Relaxed structures from a DFT study of these cases:
- a Si vacancy with added 2 H near the interface of SiO2 on 4H-SiC(11-20)
- a Si vacancy near the interface of SiO2 on 4H-SiC(11-20)

They can include metastable forms and reference structures, such as a clean host or a free molecule. Learned potentials proposed many of the starting structures, and made any amorphous part.

A periodic cell (C80H6O57Si105, charge +1, net moment 3 μB), relaxed in r2SCAN:
248
Lattice="10.6618 0 0 0 10.0772 0 0.455 0.5969 26.1351" pbc="T T T"
C 8.104 2.124 0.515
Si 2.804 0.168 0.619
C 2.82 2.09 0.588
C 6.418 9.529 0.607
Si 8.12 0.221 0.706
Si 4.572 5.198 0.711
C 4.552 7.088 0.65
C 10.05 7.231 0.737
Si 6.344 7.634 0.655
Si 1.018 2.646 0.773
Si 6.329 2.734 0.763
C 0.934 4.542 0.775
C 6.337 4.606 0.809
Si 9.921 5.362 0.778
C 1.087 9.524 0.754
Si 1.176 7.68 0.884
Si 9.021 2.74 2.132
Si 0.126 0.182 2.221
Si 5.448 0.161 2.155
Si 3.698 2.68 2.183
C 3.686 4.563 2.234
C 7.27 7.118 2.215
Si 3.72 7.723 2.245
Si 9.047 7.781 2.229
C 3.675 9.627 2.192
C 9.014 9.669 2.222
C 5.463 2.049 2.253
C 0.118 2.066 2.263
C 9.028 4.631 2.262
Si 1.913 5.173 2.284
Si 7.25 5.234 2.301
C 1.984 7.043 2.368
Si 2.803 0.177 3.744
C 2.796 2.07 3.739
C 8.135 2.098 3.717
C 6.358 9.626 3.72
Si 8.129 0.205 3.752
Si 1.014 2.691 3.793
Si 6.353 2.692 3.777
C 1.018 4.572 3.816
C 6.351 4.582 3.808
Si 4.58 5.21 3.775
Si 9.912 5.223 3.799
C 4.613 7.11 3.771
C 9.916 7.125 3.78
Si 1.037 7.73 3.82
Si 6.381 7.742 3.759
C 1.029 9.619 3.763
Si 0.136 0.178 5.305
Si 5.467 0.177 5.28
C 0.131 2.069 5.327
C 5.466 2.07 5.313
Si 3.688 2.693 5.288
Si 9.019 2.703 5.287
C 3.69 4.583 5.314
C 9.021 4.59 5.326
Si 1.916 5.213 5.334
Si 7.245 5.218 5.329
C 1.924 7.109 5.347
C 7.255 7.114 5.307
Si 3.702 7.734 5.304
Si 9.026 7.744 5.311
C 3.691 9.623 5.291
C 9.016 9.635 5.297
Si 2.802 0.177 6.833
Si 8.131 0.182 6.835
C 2.799 2.071 6.835
C 8.131 2.076 6.836
Si 6.354 2.696 6.85
Si 4.582 5.215 6.848
C 4.588 7.11 6.843
Si 6.363 7.737 6.839
C 6.355 9.625 6.831
Si 1.022 2.697 6.861
C 1.026 4.585 6.872
C 6.356 4.585 6.864
Si 9.914 5.219 6.853
C 9.918 7.115 6.852
Si 1.031 7.737 6.866
C 1.024 9.626 6.852
C 5.463 2.072 8.394
C 10.794 2.075 8.412
Si 3.686 2.695 8.371
Si 9.017 2.701 8.382
C 3.688 4.583 8.388
C 9.028 4.589 8.387
Si 1.916 5.217 8.401
Si 7.251 5.216 8.393
C 1.921 7.114 8.405
C 7.254 7.112 8.382
Si 3.698 7.735 8.373
Si 9.029 7.736 8.383
C 3.688 9.623 8.379
C 9.02 9.623 8.38
Si 5.465 10.255 8.373
Si 10.794 10.259 8.389
C 2.795 2.068 9.911
C 8.123 2.059 9.919
Si 1.021 2.702 9.95
Si 6.352 2.698 9.932
C 6.35 4.586 9.929
Si 4.585 5.213 9.915
Si 9.927 5.223 9.932
C 4.593 7.106 9.904
C 9.93 7.113 9.925
Si 1.036 7.742 9.933
Si 6.368 7.734 9.91
C 1.018 9.632 9.94
C 6.348 9.623 9.921
Si 8.125 10.249 9.909
Si 2.797 10.253 9.915
C 1.035 4.588 9.954
C 8.932 4.522 11.311
Si 3.682 2.692 11.432
Si 3.713 7.722 11.428
C 5.456 2.076 11.487
C 10.781 2.089 11.529
Si 9.005 2.695 11.458
C 3.71 4.574 11.464
Si 1.932 5.231 11.473
Si 7.246 5.218 11.469
C 1.938 7.117 11.471
C 7.277 7.113 11.451
Si 9.052 7.721 11.454
C 3.685 9.61 11.461
C 9.01 9.629 11.46
Si 5.449 10.262 11.453
Si 10.788 10.262 11.477
C 2.758 2.034 12.929
C 4.654 7.048 12.914
Si 6.385 7.754 12.95
C 8.097 2.061 13.002
Si 1.045 2.747 13.043
Si 6.339 2.703 13.038
C 6.382 4.582 13.03
Si 4.613 5.168 13.005
C 9.965 7.273 13.032
Si 1.095 7.728 13.024
C 1.013 9.626 13.029
C 6.309 9.643 12.998
Si 2.785 10.236 12.992
Si 8.081 10.251 12.975
C 1.305 4.579 13.089
Si 3.599 2.619 14.434
Si 8.983 2.799 14.411
Si 3.877 7.687 14.414
Si 8.96 7.77 14.446
C 9.008 4.625 14.516
Si 7.313 5.31 14.489
C 7.258 7.177 14.52
C 3.733 9.53 14.496
C 8.972 9.608 14.493
Si 10.702 10.203 14.51
C 5.375 2.05 14.584
C 10.722 2.037 14.562
C 3.773 4.511 14.617
Si 2.061 5.335 14.608
C 2.088 7.208 14.574
Si 5.463 10.233 14.593
H 8.465 9.999 15.381
H 2.885 2.131 15.643
O 0.999 4.952 15.837
Si 10.036 5.216 15.833
O 4.759 7.282 15.768
O 3.05 9.529 15.824
O 8.467 2.303 15.95
O 5.522 2.707 15.894
O 6.453 5.052 15.874
O 9.731 6.923 15.927
O 0.534 9.431 15.878
O 6.208 9.478 15.857
Si 5.031 4.296 16.012
Si 6.298 7.831 15.996
Si 1.82 8.428 15.974
O 0.343 2.425 16.074
H 0.992 3.168 16.108
H 10.147 7.465 16.624
Si 9.521 2.824 17.037
O 9.646 4.429 17.232
O 1.55 7.605 17.347
O 4.37 4.613 17.44
O 6.984 7.487 17.432
O 9.561 2.052 18.395
Si 7.181 8.11 18.935
Si 4.557 4.278 19.005
Si 1.736 7.795 18.959
O 8.644 8.842 18.969
O 3.317 8.062 19.123
O 5.876 9.048 19.139
O 3.932 2.841 19.301
O 6.128 4.264 19.361
O 0.641 8.921 19.371
O 3.74 10.446 19.584
O 1.424 6.468 19.831
Si 4.412 9.025 19.827
O 3.786 5.36 19.9
Si 9.274 2.088 20.005
Si 9.844 9.184 20.037
O 7.211 7.068 20.157
Si 3.288 1.729 20.252
O 1.688 1.941 20.255
O 7.73 2.409 20.265
O 9.685 0.634 20.503
O 10.168 3.196 20.746
Si 6.841 3.681 20.7
Si 2.487 5.692 20.801
Si 0.998 2.953 21.317
O 7.723 4.853 21.349
O 1.775 4.367 21.358
O 9.731 8.358 21.401
O 4.56 8.631 21.38
Si 7.171 6.344 21.611
O 3.706 1.744 21.805
O 5.735 3.274 21.773
O 3.008 6.603 22.034
O 5.648 6.365 22.161
Si 4.399 7.371 22.388
Si 4.976 2.189 22.686
O 1.018 2.294 22.797
O 8.106 6.992 22.753
Si 8.99 8.341 22.839
O 5.915 0.925 22.965
O 8.001 9.58 23.115
Si 7.202 0.665 23.916
O 8.082 2.033 23.915
O 4.408 7.917 23.898
O 10.042 3.775 24.037
O 10.141 8.276 23.973
O 4.51 2.864 24.058
Si 0.858 3.138 24.172
O 2.223 4.028 24.335
O 7.593 4.567 24.428
Si 8.645 3.309 24.743
Si 3.632 3.669 25.131
Si 3.963 8.364 25.378
Si 10.306 8.987 25.41
O 6.479 10.474 25.369
O 4.323 5.097 25.522
Si 7.77 5.8 25.501
O 7.453 7.425 25.459
O 0.969 9.966 25.526
O 3.874 10.003 25.477
O 9.148 10.12 25.516
O 0.757 2.46 25.641
H 6.015 2.889 25.735
O 9.381 5.655 25.674
O 2.476 7.753 25.699
H 1.917 5.534 26.04

A periodic cell (C80H6O57Si105, net moment 2 μB), relaxed in r2SCAN:
248
Lattice="10.6618 0 0 0 10.0772 0 0.455 0.5969 26.1351" pbc="T T T"
C 8.107 2.125 0.517
Si 2.808 0.169 0.62
C 2.826 2.091 0.586
C 6.422 9.531 0.611
Si 8.123 0.222 0.71
Si 4.576 5.2 0.716
C 4.556 7.09 0.651
C 10.054 7.233 0.739
Si 6.348 7.635 0.659
Si 1.024 2.648 0.776
Si 6.333 2.736 0.767
C 0.938 4.544 0.776
C 6.341 4.608 0.81
Si 9.925 5.364 0.781
C 1.089 9.526 0.753
Si 1.179 7.682 0.887
Si 9.025 2.742 2.137
Si 0.131 0.184 2.225
Si 5.452 0.163 2.161
Si 3.702 2.682 2.187
C 3.69 4.566 2.235
C 7.274 7.12 2.217
Si 3.724 7.726 2.248
Si 9.051 7.783 2.233
C 3.679 9.63 2.191
C 9.018 9.671 2.223
C 0.123 2.068 2.263
C 5.466 2.051 2.254
C 9.032 4.633 2.262
Si 1.916 5.176 2.288
Si 7.253 5.236 2.306
C 1.988 7.046 2.368
Si 2.806 0.18 3.748
C 2.799 2.073 3.738
C 8.138 2.101 3.717
C 6.362 9.629 3.721
Si 8.133 0.208 3.757
Si 1.017 2.694 3.797
Si 6.356 2.695 3.782
C 1.022 4.575 3.815
C 6.354 4.585 3.809
Si 4.583 5.213 3.781
Si 9.915 5.226 3.803
C 4.617 7.113 3.771
C 9.92 7.128 3.78
Si 1.041 7.732 3.824
Si 6.385 7.745 3.764
C 1.032 9.622 3.762
Si 0.139 0.182 5.311
Si 5.47 0.18 5.286
C 0.134 2.072 5.326
C 5.47 2.073 5.313
Si 3.691 2.697 5.294
Si 9.022 2.707 5.293
C 3.694 4.587 5.314
C 9.024 4.594 5.324
Si 1.919 5.216 5.34
Si 7.248 5.221 5.336
C 1.928 7.112 5.346
C 7.259 7.118 5.307
Si 3.706 7.737 5.309
Si 9.03 7.747 5.317
C 3.694 9.626 5.29
C 9.019 9.639 5.296
Si 2.804 0.181 6.838
Si 8.135 0.186 6.842
C 2.801 2.076 6.833
C 8.133 2.08 6.837
C 4.592 7.114 6.842
C 9.921 7.12 6.85
Si 6.367 7.74 6.846
C 6.358 9.629 6.831
Si 1.023 2.701 6.867
Si 6.356 2.701 6.857
C 1.029 4.589 6.87
C 6.36 4.59 6.865
Si 4.585 5.219 6.855
Si 9.916 5.224 6.859
Si 1.035 7.741 6.871
C 1.027 9.63 6.851
C 5.465 2.077 8.394
C 10.795 2.08 8.41
Si 3.687 2.701 8.377
Si 9.019 2.708 8.391
C 3.691 4.589 8.386
C 9.033 4.595 8.384
Si 1.918 5.222 8.407
Si 7.256 5.221 8.402
C 1.926 7.119 8.401
C 7.259 7.117 8.381
Si 3.702 7.739 8.379
Si 9.034 7.741 8.392
C 3.691 9.628 8.378
C 9.022 9.629 8.377
Si 5.468 10.259 8.38
Si 10.796 10.263 8.395
C 2.794 2.073 9.909
C 8.124 2.067 9.922
Si 6.355 2.705 9.938
C 1.036 4.593 9.949
C 6.355 4.591 9.931
Si 4.59 5.219 9.921
Si 9.927 5.231 9.941
C 4.599 7.112 9.902
C 9.933 7.118 9.918
Si 1.037 7.745 9.938
Si 6.377 7.738 9.92
C 1.02 9.637 9.938
C 6.352 9.627 9.919
Si 2.797 10.258 9.92
Si 8.131 10.255 9.917
Si 1.02 2.709 9.956
C 8.934 4.526 11.31
Si 3.681 2.701 11.434
C 7.284 7.117 11.449
Si 3.711 7.727 11.43
C 9.009 9.631 11.448
C 5.455 2.078 11.484
C 10.779 2.094 11.524
Si 9.005 2.702 11.478
C 3.71 4.581 11.455
Si 1.927 5.242 11.478
Si 7.253 5.225 11.485
C 1.944 7.127 11.464
Si 9.083 7.708 11.487
C 3.688 9.617 11.458
Si 5.452 10.264 11.456
Si 10.786 10.264 11.484
C 2.752 2.046 12.922
C 4.652 7.05 12.912
C 8.091 2.049 13.013
Si 6.34 2.703 13.039
Si 1.031 2.762 13.043
C 6.373 4.579 13.036
Si 4.606 5.17 13.005
C 9.986 7.199 12.995
Si 1.05 7.731 13.01
Si 6.39 7.745 12.953
C 1.026 9.636 13.024
C 6.308 9.637 12.996
Si 2.781 10.246 12.991
Si 8.086 10.239 12.973
C 1.284 4.595 13.07
Si 3.591 2.623 14.428
Si 3.868 7.69 14.41
Si 8.995 7.729 14.376
Si 8.952 2.768 14.462
Si 7.309 5.284 14.518
C 7.272 7.163 14.508
C 3.732 9.536 14.491
C 8.98 9.576 14.476
Si 10.699 10.199 14.498
C 10.716 2.033 14.557
C 5.369 2.055 14.58
C 3.746 4.515 14.609
C 8.935 4.547 14.6
Si 2.025 5.342 14.588
C 2.079 7.213 14.568
Si 5.465 10.234 14.591
H 8.475 9.957 15.369
H 2.89 2.125 15.639
O 0.97 4.931 15.816
Si 9.987 5.168 15.847
O 4.758 7.299 15.762
O 3.046 9.531 15.821
O 5.532 2.734 15.879
O 6.386 5.114 15.89
O 9.72 6.88 15.923
O 0.531 9.438 15.878
O 6.216 9.476 15.851
O 8.506 2.177 16.008
Si 4.996 4.312 16
Si 6.311 7.823 15.973
Si 1.812 8.432 15.958
O 0.381 2.427 16.062
H 0.953 3.242 16.054
H 10.168 7.424 16.595
Si 9.569 2.77 17.046
O 9.69 4.372 17.282
O 1.548 7.619 17.348
O 4.322 4.598 17.436
O 6.979 7.498 17.432
O 9.656 2 18.415
Si 7.173 8.121 18.924
Si 4.539 4.28 18.994
Si 1.724 7.804 18.953
O 8.633 8.858 18.984
O 3.308 8.056 19.141
O 5.867 9.059 19.143
O 3.949 2.832 19.315
O 6.111 4.29 19.352
O 0.636 8.933 19.385
O 3.719 10.439 19.602
O 1.408 6.479 19.835
Si 4.405 9.024 19.829
O 3.763 5.349 19.903
Si 9.291 2.08 19.997
Si 9.836 9.19 20.046
O 7.742 2.432 20.2
O 7.199 7.083 20.156
Si 3.287 1.732 20.261
O 1.689 1.957 20.266
O 9.663 0.63 20.549
Si 6.848 3.689 20.666
O 10.158 3.19 20.772
Si 2.47 5.701 20.799
Si 0.993 2.962 21.327
O 7.721 4.859 21.332
O 1.753 4.384 21.376
O 9.729 8.348 21.405
O 4.563 8.632 21.385
Si 7.165 6.347 21.6
O 3.709 1.751 21.815
O 5.763 3.255 21.755
O 3.001 6.609 22.034
O 5.642 6.358 22.159
Si 4.396 7.369 22.386
Si 4.989 2.196 22.68
O 1.026 2.295 22.806
O 8.095 6.99 22.753
Si 8.985 8.335 22.839
O 5.916 0.925 22.974
O 8 9.577 23.122
Si 7.205 0.665 23.921
O 8.086 2.032 23.918
O 4.408 7.913 23.899
O 4.527 2.887 24.048
O 10.047 3.776 24.043
O 10.135 8.272 23.977
Si 0.864 3.14 24.177
O 2.23 4.03 24.338
O 7.599 4.568 24.43
Si 8.649 3.309 24.747
Si 3.641 3.673 25.131
Si 3.967 8.364 25.379
Si 10.306 8.987 25.412
O 6.482 10.476 25.374
O 4.327 5.102 25.524
Si 7.774 5.802 25.504
O 7.456 7.427 25.461
O 0.97 9.966 25.525
O 3.877 10.003 25.477
O 9.15 10.122 25.518
O 0.762 2.462 25.645
H 6.02 2.893 25.736
O 9.385 5.659 25.674
O 2.478 7.755 25.699
H 1.921 5.537 26.041

A periodic cell (C80H6O57Si105, charge -1, net moment 1 μB), relaxed in r2SCAN:
248
Lattice="10.6618 0 0 0 10.0772 0 0.455 0.5969 26.1351" pbc="T T T"
C 8.108 2.121 0.517
Si 2.81 0.164 0.622
C 2.83 2.087 0.582
C 6.424 9.527 0.616
Si 8.125 0.218 0.714
Si 4.576 5.197 0.719
C 4.557 7.087 0.653
C 10.055 7.229 0.739
Si 6.349 7.631 0.664
Si 1.026 2.644 0.775
Si 6.334 2.732 0.77
C 0.939 4.539 0.775
C 6.342 4.604 0.812
Si 9.925 5.359 0.785
C 1.09 9.522 0.753
Si 1.18 7.677 0.889
Si 9.026 2.738 2.141
Si 0.132 0.18 2.228
Si 5.453 0.159 2.166
Si 3.703 2.678 2.189
C 3.69 4.562 2.235
C 7.275 7.116 2.218
Si 9.052 7.779 2.238
C 3.679 9.626 2.191
C 9.02 9.667 2.224
C 5.467 2.047 2.254
C 0.125 2.064 2.261
C 9.032 4.629 2.263
Si 1.917 5.171 2.291
Si 7.254 5.232 2.31
Si 3.724 7.721 2.252
C 1.988 7.042 2.368
C 2.799 2.069 3.736
C 8.138 2.097 3.716
C 6.362 9.625 3.722
Si 2.806 0.176 3.753
Si 8.133 0.204 3.762
Si 1.017 2.69 3.801
Si 6.356 2.692 3.787
C 1.023 4.572 3.815
C 6.355 4.582 3.809
Si 4.583 5.208 3.785
Si 9.915 5.222 3.809
C 4.617 7.109 3.772
C 9.92 7.124 3.78
Si 1.042 7.728 3.829
Si 6.385 7.741 3.77
C 1.033 9.618 3.762
Si 0.138 0.178 5.317
Si 5.47 0.177 5.292
C 0.134 2.069 5.324
C 5.469 2.07 5.312
Si 3.69 2.693 5.299
Si 9.022 2.704 5.299
C 3.693 4.583 5.312
C 9.024 4.591 5.324
Si 1.919 5.212 5.347
Si 7.248 5.217 5.341
C 1.927 7.109 5.347
C 7.258 7.114 5.308
Si 3.705 7.733 5.316
Si 9.03 7.744 5.323
C 3.694 9.622 5.29
C 9.018 9.635 5.296
Si 2.802 0.177 6.845
Si 8.134 0.184 6.848
C 2.8 2.071 6.831
C 8.132 2.078 6.834
C 4.59 7.111 6.842
C 6.356 9.626 6.83
Si 1.022 2.697 6.873
Si 6.355 2.698 6.862
C 1.029 4.585 6.87
C 6.36 4.587 6.864
Si 4.584 5.215 6.861
Si 9.917 5.22 6.866
C 9.919 7.117 6.851
Si 1.033 7.736 6.88
Si 6.365 7.737 6.853
C 1.025 9.626 6.851
C 5.463 2.074 8.391
C 10.794 2.075 8.407
Si 3.685 2.697 8.384
Si 9.02 2.708 8.396
C 3.69 4.584 8.382
C 9.034 4.594 8.383
Si 1.915 5.216 8.422
Si 7.259 5.218 8.408
C 1.921 7.114 8.403
C 7.255 7.114 8.381
Si 3.696 7.733 8.386
Si 9.032 7.738 8.402
C 3.688 9.623 8.376
C 9.019 9.627 8.376
Si 5.464 10.257 8.386
Si 10.794 10.259 8.405
C 2.792 2.067 9.905
C 8.122 2.069 9.916
Si 6.355 2.705 9.942
C 6.356 4.591 9.925
Si 4.589 5.211 9.925
C 4.592 7.107 9.901
C 9.925 7.118 9.924
Si 6.368 7.736 9.925
C 1.016 9.63 9.94
C 6.348 9.625 9.916
Si 2.792 10.252 9.927
Si 8.127 10.26 9.921
Si 1.016 2.706 9.966
C 1.036 4.587 9.951
Si 9.932 5.23 9.954
Si 1.032 7.735 9.954
C 8.923 4.521 11.304
Si 3.678 2.698 11.441
C 3.713 4.576 11.438
C 7.271 7.118 11.448
Si 3.693 7.715 11.435
C 9 9.64 11.441
C 5.456 2.074 11.479
C 10.784 2.092 11.521
Si 9.014 2.699 11.483
Si 1.908 5.208 11.529
Si 7.25 5.226 11.489
C 1.93 7.113 11.472
Si 9.07 7.717 11.503
C 3.684 9.605 11.456
Si 5.444 10.261 11.459
Si 10.782 10.27 11.494
C 2.756 2.024 12.915
C 4.64 7.04 12.912
C 8.091 2.054 13.011
Si 6.341 2.701 13.04
C 6.367 4.578 13.033
Si 4.598 5.155 12.995
C 9.941 7.225 12.997
Si 1.01 7.721 13.01
Si 6.376 7.744 12.953
C 1.019 9.632 13.03
C 6.302 9.636 12.996
Si 2.772 10.241 12.991
Si 8.084 10.248 12.975
Si 1.041 2.803 13.052
C 1.221 4.594 13.062
Si 3.584 2.609 14.419
Si 3.847 7.672 14.409
Si 8.972 7.771 14.351
Si 8.968 2.762 14.464
Si 2.025 5.307 14.479
Si 7.298 5.291 14.515
C 7.259 7.171 14.511
C 3.724 9.518 14.488
C 8.969 9.608 14.495
Si 10.7 10.23 14.509
C 5.37 2.048 14.578
C 10.741 2.059 14.579
C 3.751 4.503 14.608
C 8.91 4.548 14.6
C 2.055 7.186 14.565
Si 5.453 10.229 14.59
H 8.464 10.013 15.376
H 2.901 2.108 15.635
O 0.985 4.897 15.838
O 4.74 7.29 15.767
O 3.033 9.509 15.818
O 5.542 2.73 15.874
O 6.373 5.125 15.892
Si 9.914 5.176 15.859
O 9.729 6.872 15.942
Si 1.793 8.414 15.942
O 0.518 9.423 15.879
O 6.195 9.472 15.859
O 8.518 2.188 16.014
O 0.401 2.512 16.023
H 0.973 3.851 15.985
Si 4.993 4.304 15.985
Si 6.29 7.82 15.966
H 10.168 7.406 16.626
Si 9.676 2.742 16.987
O 9.701 4.366 17.287
O 4.316 4.585 17.432
O 6.956 7.498 17.436
O 1.545 7.609 17.35
O 9.73 1.997 18.389
Si 1.722 7.802 18.947
Si 7.163 8.129 18.916
Si 4.542 4.271 18.981
O 8.629 8.855 18.98
O 3.311 8.035 19.152
O 5.862 9.074 19.152
O 4.013 2.8 19.315
O 6.108 4.333 19.359
O 0.638 8.936 19.387
O 3.68 10.418 19.627
O 1.398 6.486 19.843
Si 4.399 9.016 19.832
Si 9.312 2.09 19.943
O 3.732 5.308 19.902
Si 9.834 9.201 20.034
O 7.761 2.457 20.134
O 7.189 7.098 20.16
Si 3.298 1.736 20.259
O 1.707 1.996 20.26
O 9.653 0.642 20.531
Si 6.868 3.697 20.639
O 10.156 3.19 20.766
Si 2.457 5.701 20.801
Si 0.986 2.974 21.326
O 7.736 4.866 21.323
O 1.725 4.405 21.409
O 9.729 8.365 21.402
O 4.574 8.625 21.389
Si 7.168 6.348 21.593
O 5.806 3.237 21.744
O 3.719 1.766 21.816
O 3.008 6.606 22.03
O 5.648 6.348 22.165
Si 4.402 7.362 22.386
Si 5.006 2.203 22.673
O 8.098 6.993 22.747
O 1.024 2.291 22.802
Si 8.986 8.339 22.833
O 5.913 0.921 22.984
O 7.998 9.576 23.127
Si 7.205 0.663 23.926
O 8.087 2.03 23.921
O 4.41 7.904 23.901
O 4.544 2.907 24.037
O 10.049 3.773 24.045
O 10.134 8.273 23.975
Si 0.867 3.135 24.174
O 2.234 4.022 24.336
O 7.602 4.566 24.431
Si 8.651 3.306 24.75
Si 3.647 3.67 25.128
Si 3.968 8.358 25.381
Si 10.306 8.983 25.414
O 6.482 10.474 25.378
O 4.326 5.102 25.526
Si 7.775 5.798 25.507
O 7.456 7.424 25.462
O 0.97 9.962 25.524
O 3.877 9.997 25.476
O 9.15 10.118 25.52
O 0.766 2.457 25.642
H 6.022 2.893 25.737
O 9.386 5.657 25.676
O 2.478 7.751 25.699
H 1.922 5.533 26.041

A periodic cell (C80H6O57Si105), relaxed in HSE06:
248
Lattice="10.6618 0 0 0 10.0772 0 0.455 0.5969 26.1351" pbc="T T T"
C 8.105 2.11 0.539
Si 2.8 0.147 0.631
C 2.828 2.07 0.593
C 6.416 9.515 0.618
Si 8.118 0.205 0.727
Si 4.573 5.183 0.734
C 4.551 7.071 0.666
C 10.051 7.216 0.75
Si 6.343 7.616 0.673
Si 1.026 2.63 0.777
Si 6.332 2.721 0.781
C 0.936 4.526 0.79
C 6.337 4.591 0.834
Si 9.924 5.348 0.8
C 1.079 9.509 0.757
Si 1.175 7.665 0.9
Si 9.022 2.723 2.145
Si 5.449 0.142 2.166
Si 0.127 0.166 2.229
Si 3.698 2.661 2.191
C 3.685 4.545 2.249
C 7.273 7.103 2.229
Si 9.048 7.767 2.241
C 3.675 9.611 2.2
C 9.016 9.653 2.237
C 0.12 2.05 2.267
C 5.462 2.03 2.265
C 9.029 4.615 2.278
Si 1.913 5.156 2.296
Si 7.252 5.22 2.32
Si 3.72 7.707 2.255
C 1.986 7.026 2.38
C 2.794 2.054 3.742
C 8.133 2.083 3.723
C 6.358 9.611 3.727
Si 2.801 0.162 3.751
Si 8.128 0.19 3.762
Si 1.013 2.675 3.797
Si 6.351 2.676 3.786
C 1.018 4.556 3.823
C 6.35 4.567 3.819
Si 4.58 5.194 3.786
Si 9.913 5.209 3.81
C 4.615 7.094 3.778
C 9.918 7.11 3.786
Si 1.038 7.715 3.828
Si 6.381 7.727 3.769
C 1.029 9.604 3.767
Si 0.134 0.164 5.308
Si 5.465 0.162 5.284
C 0.128 2.054 5.326
C 5.463 2.055 5.316
Si 3.685 2.678 5.292
Si 9.017 2.688 5.291
C 3.689 4.569 5.318
C 9.02 4.575 5.329
Si 1.917 5.199 5.34
Si 7.245 5.203 5.337
C 1.926 7.094 5.349
C 7.256 7.1 5.311
Si 3.702 7.719 5.308
Si 9.026 7.73 5.316
C 3.69 9.608 5.292
C 9.015 9.62 5.299
Si 2.799 0.164 6.833
Si 8.128 0.169 6.837
C 2.794 2.057 6.83
C 8.126 2.062 6.834
C 4.588 7.096 6.84
C 9.918 7.102 6.849
Si 6.362 7.723 6.842
C 1.022 9.612 6.848
C 6.353 9.612 6.828
Si 1.018 2.682 6.861
Si 6.35 2.682 6.853
C 1.024 4.571 6.869
C 6.355 4.572 6.865
Si 4.581 5.202 6.851
Si 9.915 5.206 6.853
Si 1.031 7.724 6.867
C 5.457 2.059 8.387
C 10.789 2.063 8.403
Si 3.68 2.682 8.369
Si 9.015 2.687 8.379
C 3.686 4.57 8.382
C 9.026 4.576 8.379
Si 1.915 5.204 8.399
Si 7.251 5.205 8.393
C 1.921 7.1 8.396
C 7.254 7.1 8.377
Si 3.696 7.722 8.371
Si 9.028 7.724 8.38
C 3.684 9.61 8.371
C 9.017 9.612 8.372
Si 5.459 10.242 8.37
Si 10.791 10.246 8.386
C 2.787 2.056 9.898
C 8.114 2.05 9.906
Si 1.013 2.688 9.948
Si 6.343 2.684 9.929
C 1.035 4.576 9.944
C 6.348 4.573 9.918
Si 4.584 5.201 9.911
Si 9.931 5.217 9.914
C 4.593 7.094 9.892
C 9.927 7.103 9.913
Si 1.036 7.729 9.929
Si 6.364 7.724 9.906
C 1.014 9.62 9.926
C 6.344 9.612 9.908
Si 2.792 10.241 9.91
Si 8.119 10.239 9.902
C 8.911 4.504 11.277
Si 3.673 2.678 11.425
C 3.716 4.559 11.445
C 7.274 7.105 11.438
Si 3.711 7.712 11.421
Si 9.043 7.729 11.439
C 3.681 9.601 11.445
C 9.002 9.626 11.439
Si 5.444 10.25 11.445
C 5.448 2.064 11.471
C 10.775 2.081 11.51
Si 8.998 2.661 11.456
Si 1.961 5.209 11.462
Si 7.222 5.216 11.464
C 1.939 7.101 11.451
Si 10.783 10.255 11.468
C 2.744 2.03 12.905
C 4.651 7.035 12.894
C 8.08 2.039 12.986
Si 6.329 2.687 13.028
C 6.369 4.572 13.023
H 10.878 5.026 13.035
Si 4.597 5.157 13
C 9.956 7.315 13.004
Si 1.104 7.739 13.009
Si 6.382 7.742 12.95
C 1.006 9.626 13.002
C 6.302 9.629 12.978
Si 2.775 10.233 12.979
Si 8.08 10.223 12.976
Si 1.028 2.722 13.059
C 1.22 4.6 13.052
H 9.28 4.966 13.535
Si 3.576 2.595 14.426
Si 8.967 2.72 14.437
Si 3.865 7.69 14.391
C 8.961 4.589 14.51
Si 7.243 5.305 14.522
C 2.091 7.209 14.532
C 7.25 7.165 14.504
Si 9.005 7.713 14.545
C 3.717 9.53 14.477
C 8.975 9.576 14.47
Si 10.694 10.22 14.499
C 5.363 2.044 14.558
C 10.722 2.045 14.58
C 3.745 4.495 14.594
Si 2.034 5.326 14.601
Si 5.446 10.227 14.568
H 8.483 9.974 15.365
H 2.886 2.085 15.627
O 4.752 7.283 15.734
O 0.958 5.059 15.786
O 9.703 6.923 15.839
O 0.557 9.462 15.846
O 3.054 9.494 15.78
O 6.198 9.478 15.824
O 5.501 2.693 15.851
O 6.4 5.037 15.89
Si 10.018 5.315 15.869
O 8.469 2.322 15.965
O 0.344 2.435 15.966
Si 4.983 4.268 15.997
Si 6.286 7.835 15.973
Si 1.788 8.416 15.951
Si 9.701 2.813 16.926
O 9.61 4.432 17.18
O 1.669 7.631 17.346
O 4.33 4.567 17.429
O 6.927 7.513 17.43
O 9.715 2.097 18.337
Si 1.718 7.799 18.947
Si 7.147 8.134 18.922
Si 4.534 4.262 18.992
O 8.59 8.88 18.986
O 3.294 8.03 19.237
O 5.837 9.061 19.158
O 4.018 2.788 19.305
O 0.611 8.916 19.346
O 6.096 4.337 19.368
O 3.678 10.422 19.641
O 1.381 6.478 19.829
Si 9.321 2.132 19.898
O 3.707 5.298 19.883
Si 4.389 9.022 19.87
Si 9.823 9.219 20.002
O 7.77 2.481 20.116
O 7.18 7.087 20.142
Si 3.3 1.741 20.268
O 1.717 2.018 20.271
O 9.678 0.676 20.445
Si 6.872 3.705 20.64
O 10.164 3.211 20.745
Si 2.445 5.712 20.791
Si 0.984 2.996 21.325
O 7.729 4.877 21.326
O 1.721 4.425 21.422
O 9.728 8.432 21.4
O 4.587 8.654 21.428
Si 7.168 6.361 21.585
O 3.73 1.779 21.82
O 5.826 3.228 21.751
O 3.014 6.618 22.009
O 5.653 6.369 22.165
Si 4.401 7.369 22.39
Si 5.013 2.21 22.68
O 8.108 7.016 22.722
O 1.013 2.314 22.801
Si 8.989 8.361 22.825
O 5.912 0.931 23.015
O 7.995 9.583 23.153
Si 7.202 0.665 23.948
O 4.393 7.879 23.918
O 8.09 2.022 23.96
O 4.544 2.914 24.042
O 10.13 8.278 23.977
O 10.046 3.77 24.078
Si 0.863 3.134 24.182
O 2.229 4.017 24.365
O 7.599 4.553 24.463
Si 8.652 3.3 24.775
Si 3.645 3.661 25.137
Si 3.958 8.34 25.39
Si 10.303 8.972 25.419
O 6.487 10.47 25.404
Si 7.771 5.784 25.53
O 7.449 7.402 25.484
O 3.872 9.976 25.496
O 9.149 10.103 25.545
O 0.768 2.445 25.648
O 4.322 5.086 25.552
O 0.966 9.946 25.55
H 6.016 2.884 25.749
O 9.379 5.64 25.703
O 2.472 7.736 25.719
H 1.915 5.522 26.054
